Relaxed crystal structures

MgBe2H6 (Ibam), relaxed in r2SCAN+rVV10:
{"group": "Ibam", "cell": {"a": 4.073, "b": 9.658, "c": 8.611}, "sites": [["Mg", "4a", 0, 0, 0.25], ["Be", "8j", 0.1866, 0.1767, 0], ["H", "8j", 0.1693, 0.8128, 0], ["H", "16k", 0.2211, 0.3956, 0.3645]]}

LiMgH3 (R3c), relaxed in r2SCAN+rVV10:
{"group": "R3c", "cell": {"a": 4.928, "c": 13.264}, "sites": [["Li", "6a", 0, 0, 0], ["Mg", "6a", 0, 0, 0.2091], ["H", "18b", 0.0372, 0.362, 0.2754]]}

SrMg2H6 (P4/mmm), relaxed in r2SCAN+rVV10:
{"group": "P4/mmm", "cell": {"a": 3.767, "c": 7.983}, "sites": [["Sr", "1a", 0, 0, 0], ["Mg", "2h", 0.5, 0.5, 0.2748], ["H", "1c", 0.5, 0.5, 0], ["H", "1d", 0.5, 0.5, 0.5], ["H", "4i", 0, 0.5, 0.2135]]}

K4Mg3H10 (I4/mmm), relaxed in r2SCAN+rVV10:
{"group": "I4/mmm", "cell": {"a": 3.983, "c": 29.342}, "sites": [["K", "4e", 0, 0, 0.2984], ["K", "4e", 0, 0, 0.4325], ["Mg", "2a", 0, 0, 0], ["Mg", "4e", 0, 0, 0.1359], ["H", "4c", 0, 0.5, 0], ["H", "4e", 0, 0, 0.0678], ["H", "4e", 0, 0, 0.2037], ["H", "8g", 0, 0.5, 0.1354]]}

Li2MgH4 (P4122), relaxed in r2SCAN+rVV10:
{"group": "P4_122", "cell": {"a": 5.773, "c": 8.139}, "sites": [["Li", "4a", 0, 0.23, 0], ["Mg", "4b", 0.5, 0.2345, 0], ["Li", "4c", 0.2495, 0.2495, 0.375], ["H", "8d", 0.2534, 0.0153, 0.9916], ["H", "8d", 0.2564, 0.477, 0.9895]]}

MgBe2H6 (C2/c), relaxed in r2SCAN+rVV10:
{"group": "C2/c", "cell": {"a": 8.744, "b": 8.034, "c": 4.643, "beta": 109.31}, "sites": [["Mg", "4e", 0, 0.1334, 0.25], ["Be", "8f", 0.206, 0.4224, 0.2331], ["H", "8f", 0.1188, 0.0724, 0.6603], ["H", "8f", 0.1392, 0.4796, 0.4614], ["H", "8f", 0.1544, 0.2571, 0.1652]]}
